Relaxed structures: Fm-3m Al(110) on Fd-3m CoAl2O4(110)

4 cells of Al(110) on 1 of CoAl2O4(110), with [1-10] along [1-10]; the film is strained by +1.4% and +1.4% in the plane and −0.9% along its normal. The learned potential PET-MAD placed the film on the substrate, for up to three pairs of terminations. DFT then relaxed up to 6 Å on each side of the interface, with the rest of the substrate held and the rest of the film rigid, and the same atoms of each slab alone.

The interface (64 Al, 14 Co and 56 O atoms), relaxed in r2SCAN+rVV10:
134
Lattice="5.7049 0 0 0 8.0679 0 0 0 46.08" pbc="T T F"
O 2.859 3.457 6.659
O 2.854 6.868 7.139
Al 2.854 5.051 7.185
Co 2.853 2.072 7.963
O 1.371 0.87 8.41
O 4.334 0.868 8.412
O 1.527 5.236 8.414
O 4.176 5.238 8.417
Co 5.703 4.154 8.546
Al 1.568 7.185 8.481
Al 4.139 7.184 8.484
O 0.001 7.143 9.471
Al 0 1.057 9.61
O 2.852 6.906 9.761
O 0 2.91 9.916
O 2.853 3.168 9.915
Al 2.852 5.024 9.879
O 1.244 1.122 11.196
O 4.46 1.121 11.195
Al 1.44 2.994 11.188
Al 4.265 2.995 11.188
O 1.56 4.929 11.223
O 4.144 4.93 11.223
Co 0 6.098 11.183
Co 2.852 0.091 11.262
O 0 2.91 12.457
O 2.852 3.141 12.457
Al 0 1.008 12.62
Al 2.852 5.042 12.62
O 2.852 6.944 12.784
O 0 7.175 12.784
O 1.263 0.893 14.047
O 4.442 0.893 14.047
Co 2.852 2.017 14.047
Co 0 4.034 14.047
O 1.59 5.158 14.047
O 4.115 5.158 14.047
Al 1.426 7.059 14.047
Al 4.279 7.059 14.047
O 2.852 6.944 15.309
O 0 7.175 15.309
Al 0 1.008 15.473
Al 2.852 5.042 15.473
O 0 2.91 15.636
O 2.852 3.141 15.636
Co 2.852 0 16.899
O 1.263 1.124 16.899
O 4.442 1.124 16.899
Al 1.426 3.025 16.899
Al 4.279 3.025 16.899
O 1.59 4.927 16.899
O 4.115 4.927 16.899
Co 0 6.051 16.899
O 0 2.91 18.162
O 2.852 3.141 18.162
Al 0 1.008 18.325
Al 2.852 5.042 18.325
O 2.852 6.944 18.489
O 0 7.175 18.489
O 1.263 0.893 19.752
O 4.442 0.893 19.752
Co 2.852 2.017 19.752
Co 0 4.034 19.752
O 1.59 5.158 19.752
O 4.115 5.158 19.752
Al 1.426 7.059 19.752
Al 4.279 7.059 19.752
O 2.852 6.944 21.014
O 0 7.175 21.014
Al 0 1.008 21.178
Al 2.852 5.042 21.178
O 0 2.91 21.341
O 2.852 3.141 21.341
Co 2.853 0.077 22.542
O 1.245 1.137 22.603
O 4.461 1.137 22.604
Al 1.419 3.017 22.615
Al 4.286 3.017 22.615
O 1.581 4.918 22.581
O 4.125 4.917 22.58
Co 0 6.038 22.587
O 0 2.946 23.932
O 2.853 3.151 23.866
Al 2.853 5.01 23.958
Al 0.001 1.071 24.132
O 2.853 6.888 24.055
O 0.001 7.122 24.228
O 1.342 0.808 25.343
O 4.365 0.807 25.343
Al 1.496 7.117 25.265
Al 4.211 7.117 25.265
O 1.551 5.222 25.413
O 4.156 5.222 25.413
Co 2.854 1.948 25.459
Co 0.001 3.986 25.65
O 2.853 6.969 26.632
Al 2.853 5.048 26.674
O 2.852 3.296 26.833
Al 5.703 3.154 28.221
Al 5.704 7.216 28.384
Al 2.851 7.333 28.39
Al 2.849 3.004 28.543
Al 1.444 5.181 29.593
Al 4.257 5.18 29.592
Al 1.383 1.138 29.7
Al 4.319 1.139 29.699
Al 5.703 3.202 31.107
Al 5.703 7.161 31.143
Al 2.851 3.191 31.219
Al 2.851 7.174 31.164
Al 1.411 1.149 32.541
Al 4.291 1.149 32.541
Al 1.403 5.184 32.543
Al 4.299 5.184 32.543
Al 2.851 3.17 34.027
Al 5.703 3.17 34.027
Al 2.851 7.203 34.027
Al 5.703 7.203 34.027
Al 1.425 1.151 35.449
Al 4.277 1.151 35.449
Al 1.425 5.185 35.449
Al 4.277 5.185 35.449
Al 2.851 3.168 36.8
Al 5.703 3.168 36.8
Al 2.851 7.202 36.8
Al 5.703 7.202 36.8
Al 1.422 1.152 38.267
Al 4.274 1.152 38.267
Al 1.422 5.186 38.267
Al 4.274 5.186 38.267
Al 2.849 3.166 39.548
Al 5.701 3.166 39.548
Al 2.849 7.2 39.548
Al 5.701 7.2 39.548

The slab of Fd-3m CoAl2O4(110) alone (28 Al, 14 Co and 56 O atoms), relaxed in r2SCAN+rVV10:
98
Lattice="5.7049 0 0 0 8.0679 0 0 0 33.6" pbc="T T F"
O 2.859 3.457 6.56
O 2.854 6.868 7.04
Al 2.854 5.051 7.086
Co 2.853 2.072 7.864
O 1.371 0.87 8.311
O 4.334 0.868 8.312
O 1.527 5.236 8.315
O 4.176 5.238 8.318
Co 5.703 4.154 8.447
Al 1.568 7.185 8.382
Al 4.139 7.184 8.385
O 0.001 7.143 9.372
Al 0 1.057 9.511
O 2.852 6.906 9.662
O 0 2.91 9.817
O 2.853 3.168 9.816
Al 2.852 5.024 9.78
O 1.244 1.122 11.097
O 4.46 1.121 11.096
Al 1.44 2.994 11.089
Al 4.265 2.995 11.089
O 1.56 4.929 11.123
O 4.144 4.93 11.124
Co 0 6.098 11.085
Co 2.852 0.091 11.164
O 0 2.91 12.358
O 2.852 3.141 12.358
Al 0 1.008 12.521
Al 2.852 5.042 12.521
O 2.852 6.944 12.685
O 0 7.175 12.685
O 1.263 0.893 13.948
O 4.442 0.893 13.948
Co 2.852 2.017 13.948
Co 0 4.034 13.948
O 1.59 5.158 13.948
O 4.115 5.158 13.948
Al 1.426 7.059 13.948
Al 4.279 7.059 13.948
O 2.852 6.944 15.21
O 0 7.175 15.21
Al 0 1.008 15.374
Al 2.852 5.042 15.374
O 0 2.91 15.537
O 2.852 3.141 15.537
Co 2.852 0 16.8
O 1.263 1.124 16.8
O 4.442 1.124 16.8
Al 1.426 3.025 16.8
Al 4.279 3.025 16.8
O 1.59 4.927 16.8
O 4.115 4.927 16.8
Co 0 6.051 16.8
O 0 2.91 18.063
O 2.852 3.141 18.063
Al 0 1.008 18.226
Al 2.852 5.042 18.226
O 2.852 6.944 18.39
O 0 7.175 18.39
O 1.263 0.893 19.653
O 4.442 0.893 19.653
Co 2.852 2.017 19.653
Co 0 4.034 19.653
O 1.59 5.158 19.653
O 4.115 5.158 19.653
Al 1.426 7.059 19.653
Al 4.279 7.059 19.653
O 2.852 6.944 20.915
O 0 7.175 20.915
Al 0 1.008 21.079
Al 2.852 5.042 21.079
O 0 2.91 21.242
O 2.852 3.141 21.242
Co 2.853 0.087 22.44
O 1.241 1.128 22.509
O 4.464 1.128 22.509
Al 1.436 3.002 22.512
Al 4.269 3.002 22.512
O 1.569 4.928 22.478
O 4.136 4.928 22.478
Co 0 6.094 22.54
O 0 2.923 23.784
O 2.853 3.166 23.792
Al 2.853 5.031 23.834
O 2.853 6.912 23.953
Al 0 1.064 24.084
O 0 7.159 24.241
Co 0.001 4.098 25.248
Al 1.567 7.196 25.23
Al 4.139 7.196 25.23
O 1.373 0.884 25.286
O 4.332 0.884 25.286
O 1.526 5.236 25.282
O 4.179 5.236 25.282
Co 2.853 2.114 25.674
Al 2.853 5.06 26.516
O 2.853 6.874 26.569
O 2.852 3.459 27.037

The strained slab of Fm-3m Al(110) alone (36 Al atoms), relaxed in r2SCAN+rVV10:
36
Lattice="5.7049 0 0 0 8.0679 0 0 0 25.6" pbc="T T F"
Al 0 3.168 7.141
Al 2.852 3.168 7.141
Al 0 7.202 7.141
Al 2.852 7.202 7.141
Al 1.426 1.151 8.421
Al 4.278 1.151 8.421
Al 1.426 5.185 8.421
Al 4.278 5.185 8.421
Al 2.852 3.169 9.912
Al 5.704 3.169 9.912
Al 2.852 7.203 9.912
Al 5.704 7.203 9.912
Al 1.425 1.152 11.304
Al 4.278 1.152 11.304
Al 1.425 5.186 11.304
Al 4.278 5.186 11.304
Al 2.851 3.169 12.794
Al 5.704 3.169 12.794
Al 2.851 7.203 12.794
Al 5.704 7.203 12.794
Al 1.425 1.15 14.217
Al 4.277 1.15 14.217
Al 1.425 5.184 14.217
Al 4.277 5.184 14.217
Al 2.851 3.168 15.568
Al 5.704 3.168 15.568
Al 2.851 7.202 15.568
Al 5.704 7.202 15.568
Al 1.422 1.151 17.034
Al 4.275 1.151 17.034
Al 1.422 5.185 17.034
Al 4.275 5.185 17.034
Al 2.849 3.166 18.316
Al 5.702 3.166 18.316
Al 2.849 7.2 18.316
Al 5.702 7.2 18.316
